Relaxed surfaces of KSi (I41/acd)

Miller indices refer to the conventional cell with roughly a = 10.6 Å, c = 17.1 Å. A slab's termination, or an adsorbate's site, needn't be the most stable one. Unless it was free, the lattice is the bulk crystal's, which may come from another functional.

A (112) slab (32 K and 32 Si atoms), relaxed in r2SCAN+rVV10:
64
Lattice="11.3131 0 0 0 14.8339 0 0 0 26.7611" pbc="T T F"
K 2.835 2.484 8.346
K 8.489 12.362 8.349
K 10.279 2.564 8.78
K 4.621 12.274 8.784
K 7.598 5.496 9.031
Si 0.385 5.755 9.041
Si 6.039 9.082 9.043
K 1.94 9.341 9.033
Si 5.684 0.733 9.737
K 3.887 6.277 9.737
K 9.543 8.562 9.74
Si 0.024 14.103 9.737
Si 5.388 3.103 10.207
Si 11.041 11.733 10.205
Si 7.539 2.102 10.454
Si 1.878 12.733 10.456
Si 1.205 4.343 10.852
Si 6.859 10.497 10.851
Si 10.311 5.279 10.992
Si 4.653 9.559 10.995
Si 0.903 6.721 11.224
Si 6.561 8.119 11.228
K 2.561 0.956 11.441
K 8.214 13.881 11.444
Si 5.788 1.558 12.017
Si 0.127 13.276 12.016
K 10.576 1.841 12.164
K 4.914 12.996 12.169
K 7.135 4.817 12.569
K 1.477 10.021 12.569
K 3.626 3.778 13.381
K 3.62 7.363 13.38
K 9.282 7.471 13.382
K 9.275 11.056 13.38
K 0.111 4.813 14.192
K 5.766 10.017 14.192
K 7.987 1.838 14.593
K 2.325 12.993 14.597
Si 1.461 1.558 14.745
Si 7.113 13.276 14.745
K 4.687 0.953 15.317
K 10.34 13.878 15.32
Si 6.34 6.715 15.534
Si 0.685 8.113 15.537
Si 8.248 5.275 15.767
Si 2.59 9.555 15.769
Si 6.042 4.337 15.91
Si 0.383 10.49 15.909
Si 11.023 2.1 16.305
Si 5.362 12.731 16.307
Si 1.86 3.101 16.556
Si 7.513 11.731 16.554
Si 1.563 0.731 17.024
K 3.358 6.272 17.021
K 9.014 8.557 17.024
Si 7.217 14.101 17.024
K 10.961 5.493 17.728
Si 6.862 5.752 17.718
Si 1.203 9.079 17.72
K 5.303 9.338 17.73
K 8.28 2.56 17.977
K 2.622 12.269 17.981
K 4.413 2.472 18.412
K 10.066 12.35 18.415

A (101) slab (32 K and 32 Si atoms), relaxed in r2SCAN+rVV10:
64
Lattice="10.4892 0 0 -5.2446 10.024 0 0 0 33.3639" pbc="T T F"
K 0.257 0.598 7.299
Si 1.759 8.952 7.933
K 5.164 1.673 8.471
K 1.948 5.788 9.11
Si 3.829 8.454 9.057
Si 8.158 0.666 9.172
Si 2.162 2.323 9.709
K -1.414 8.577 9.995
K -0.956 3.577 10.079
K 6.079 5.982 10.143
Si 1.875 8.934 10.385
Si 3.809 3.686 10.861
K 0.129 0.122 11.386
Si 3.407 1.446 11.593
Si 1.726 3.124 11.95
K 6.739 1.979 12.095
Si -1.741 5.944 12.264
K 3.77 7.051 12.389
Si -3.324 7.625 12.953
K 0.005 8.927 13.221
Si 6.744 5.308 13.474
K 1.311 5.661 14.298
Si 3.314 9.837 14.312
K -1.148 3.155 14.438
K 4.189 3.152 14.422
K 1.383 0.679 14.506
Si -1.979 6.495 14.605
Si 6.871 1.038 15.509
K 5.229 7.395 15.794
Si 1.995 8.727 16.016
Si 8.904 0.333 16.636
K -1.335 9.33 16.624
Si 1.585 3.251 16.728
K 6.58 4.279 16.74
Si 3.25 4.881 17.348
K 0.015 6.214 17.57
Si 3.618 2.546 17.855
Si -3.265 7.114 18.759
K 1.148 0.429 18.926
K 6.3 0.433 18.942
K -1.383 2.905 18.857
Si 1.93 3.771 19.052
K 3.934 7.947 19.066
Si -1.499 8.301 19.89
K 5.24 4.681 20.143
Si -1.92 5.983 20.411
K 1.474 6.558 20.975
Si -3.504 7.664 21.1
K 3.75 1.605 21.269
Si 8.763 0.46 21.414
Si 7.082 2.139 21.771
K -0.129 3.462 21.978
Si 1.435 9.922 22.503
Si 3.369 4.674 22.979
K -0.834 7.627 23.221
K 0.956 0.007 23.285
K 6.658 5.032 23.368
Si 8.327 1.261 23.655
Si 2.331 2.918 24.192
Si 1.416 5.154 24.306
K 3.297 7.82 24.254
K 5.325 1.911 24.893
Si 3.486 4.656 25.431
K -0.257 2.987 26.065

A (001) slab (32 K and 32 Si atoms), relaxed in r2SCAN+rVV10 with the first 36 atoms held:
64
Lattice="10.4892 0 0 0 10.4892 0 0 0 32.6452" pbc="T T F"
K 1.509 0 12.051
K 6.754 0 12.051
K 3.735 5.245 12.051
K 8.98 5.245 12.051
Si 4.218 1.975 13.341
Si 6.271 3.269 13.341
Si 1.026 7.22 13.341
Si 9.463 8.514 13.341
K 9.221 1.355 14.187
K 1.268 3.89 14.187
K 6.512 6.599 14.187
K 3.977 9.135 14.187
Si 5.891 1.596 15.033
Si 4.598 3.649 15.033
Si 9.842 6.84 15.033
Si 0.647 8.893 15.033
K 2.622 1.113 16.323
K 7.867 4.131 16.323
K 2.622 6.358 16.323
K 7.867 9.376 16.323
Si 9.842 1.596 17.612
Si 0.647 3.649 17.612
Si 5.891 6.84 17.612
Si 4.598 8.893 17.612
K 6.512 1.355 18.458
K 3.977 3.89 18.458
K 9.221 6.599 18.458
K 1.268 9.135 18.458
Si 1.026 1.975 19.304
Si 9.463 3.269 19.304
Si 4.218 7.22 19.304
Si 6.271 8.514 19.304
K 3.735 0 20.594
K 8.98 0 20.594
K 1.509 5.245 20.594
K 6.754 5.245 20.594
K 8.134 0.63 7.672
K 7.599 5.874 7.672
K 2.085 4.606 8.306
K 3.16 9.851 8.306
Si 0.586 1.483 8.959
Si 9.551 3.381 8.959
Si 4.659 6.728 8.959
Si 6.182 8.626 8.959
K 6.219 3.363 10.157
K 9.515 8.608 10.157
Si 9.276 1.636 10.6
Si 6.457 6.881 10.6
Si 0.674 3.085 10.773
Si 4.571 8.33 10.773
Si 5.918 2.159 21.872
Si 9.816 7.404 21.872
Si 4.032 3.609 22.045
Si 1.213 8.853 22.045
K 0.975 1.882 22.488
K 4.27 7.126 22.488
Si 4.307 1.863 23.686
Si 5.831 3.761 23.686
Si 0.938 7.108 23.686
Si 9.903 9.006 23.686
K 7.329 0.638 24.339
K 8.404 5.883 24.339
K 2.89 4.615 24.973
K 2.355 9.859 24.973

A (100) slab (32 K and 32 Si atoms), relaxed in r2SCAN+rVV10 with the first 24 atoms held:
64
Lattice="10.4892 0 0 0 17.0852 0 0 0 26.0492" pbc="T T F"
Si 3.269 2.982 11.429
Si 7.22 5.561 11.429
Si 1.975 11.524 11.429
Si 8.514 14.103 11.429
K 6.599 2.136 11.67
K 3.89 6.407 11.67
K 9.135 10.678 11.67
K 1.355 14.95 11.67
K 0 4.271 11.911
K 5.245 12.814 11.911
K 4.131 0 13.025
K 9.376 0 13.025
K 1.113 8.543 13.025
K 6.358 8.543 13.025
K 5.245 4.271 14.138
K 0 12.814 14.138
K 1.355 2.136 14.379
K 9.135 6.407 14.379
K 3.89 10.678 14.379
K 6.599 14.95 14.379
Si 8.514 2.982 14.62
Si 1.975 5.561 14.62
Si 7.22 11.524 14.62
Si 3.269 14.103 14.62
K 1.14 0.048 8.049
K 6.384 17.037 8.049
K 0.752 6.856 8.591
K 5.997 10.229 8.591
K 5.182 4.525 8.875
K 10.427 12.56 8.875
K 9.343 2.409 9.219
K 4.098 14.676 9.219
Si 2.087 3.08 9.32
Si 8.403 5.484 9.336
Si 3.158 11.602 9.336
Si 7.331 14.005 9.32
Si 3.709 1.318 9.698
Si 8.953 15.767 9.698
Si 6.921 7.302 9.768
Si 1.676 9.783 9.768
Si 1.623 1.339 10.969
Si 8.971 7.125 11.037
Si 3.727 9.96 11.037
Si 6.867 15.746 10.969
Si 6.762 1.417 15.012
Si 1.518 15.668 15.012
Si 3.622 7.203 15.081
Si 8.866 9.882 15.081
Si 8.813 1.241 16.281
Si 3.569 15.845 16.281
Si 1.536 7.224 16.351
Si 6.78 9.861 16.351
Si 7.331 3.059 16.713
Si 3.158 5.463 16.729
Si 8.403 11.622 16.729
Si 2.087 14.026 16.713
K 6.391 6.133 16.83
K 1.146 10.952 16.83
K 0.063 4.018 17.174
K 5.307 13.068 17.174
K 4.493 1.687 17.458
K 9.737 15.398 17.458
K 4.105 8.495 18
K 9.349 8.591 18

A (112) slab (48 K and 48 Si atoms), relaxed in r2SCAN+rVV10 with the first 40 atoms held:
96
Lattice="11.3131 0 0 0 14.8339 0 0 0 32.3617" pbc="T T F"
K 7.15 4.776 12.575
K 1.494 10.058 12.575
K 3.622 3.77 13.381
K 3.622 7.356 13.381
K 9.279 7.478 13.381
K 9.279 11.064 13.381
K 0.094 4.776 14.186
K 5.751 10.058 14.186
Si 1.328 1.586 14.733
K 8.103 1.854 14.734
K 2.447 12.98 14.734
Si 6.984 13.248 14.733
K 4.719 1.067 15.375
Si 6.385 6.746 15.423
Si 0.728 8.088 15.423
K 10.375 13.767 15.375
Si 6.033 4.38 15.829
Si 8.262 5.294 15.842
Si 2.606 9.54 15.842
Si 0.376 10.454 15.829
Si 11.089 2.123 16.52
Si 2.006 3.037 16.533
Si 7.662 11.796 16.533
Si 5.433 12.711 16.52
Si 1.654 0.671 16.938
Si 7.31 14.163 16.938
K 3.32 6.35 16.987
K 8.976 8.484 16.987
K 11.248 5.563 17.627
Si 6.711 5.831 17.629
Si 1.054 9.003 17.629
K 5.592 9.271 17.627
K 7.944 2.641 18.175
K 2.288 12.193 18.175
K 4.416 0.061 18.981
K 4.416 3.647 18.981
K 10.073 11.187 18.981
K 10.073 14.772 18.981
K 0.888 2.641 19.787
K 6.545 12.193 19.787
K 2.814 2.393 8.379
K 8.471 12.438 8.379
K 10.271 2.591 8.744
K 4.615 12.243 8.745
K 7.58 5.495 9.046
Si 0.361 5.753 9.042
Si 6.018 9.081 9.042
K 1.923 9.339 9.046
K 3.872 6.261 9.733
K 9.529 8.573 9.734
Si 5.663 0.708 9.77
Si 0.007 14.126 9.77
Si 5.368 3.082 10.22
Si 11.025 11.752 10.22
Si 7.527 2.09 10.414
Si 1.87 12.744 10.413
Si 1.193 4.339 10.845
Si 6.85 10.495 10.846
Si 10.3 5.275 11.002
Si 4.644 9.559 11.002
Si 0.893 6.717 11.223
Si 6.549 8.117 11.223
K 2.553 0.95 11.491
K 8.21 13.883 11.49
Si 5.825 1.56 12.043
Si 0.169 13.273 12.042
K 10.53 1.833 12.094
K 4.874 13.001 12.094
K 8.821 5.584 20.267
Si 2.213 5.856 20.319
Si 7.87 8.978 20.319
K 3.165 9.25 20.267
K 5.486 6.467 20.871
K 11.142 8.367 20.872
Si 7.146 0.7 21.138
Si 1.489 14.134 21.139
Si 9.051 2.142 21.36
Si 3.395 12.692 21.36
Si 6.845 3.078 21.516
Si 1.188 11.756 21.516
Si 0.512 5.327 21.948
Si 6.168 9.507 21.948
Si 2.67 4.335 22.142
Si 8.327 10.499 22.142
K 4.166 1.156 22.628
Si 2.376 6.709 22.592
Si 8.032 8.125 22.592
K 9.822 13.678 22.628
Si 7.678 1.664 23.32
K 0.458 1.922 23.316
K 6.115 12.912 23.316
Si 2.021 13.17 23.32
K 9.081 4.826 23.617
K 3.424 10.008 23.617
K 5.224 5.024 23.983
K 10.881 9.813 23.983
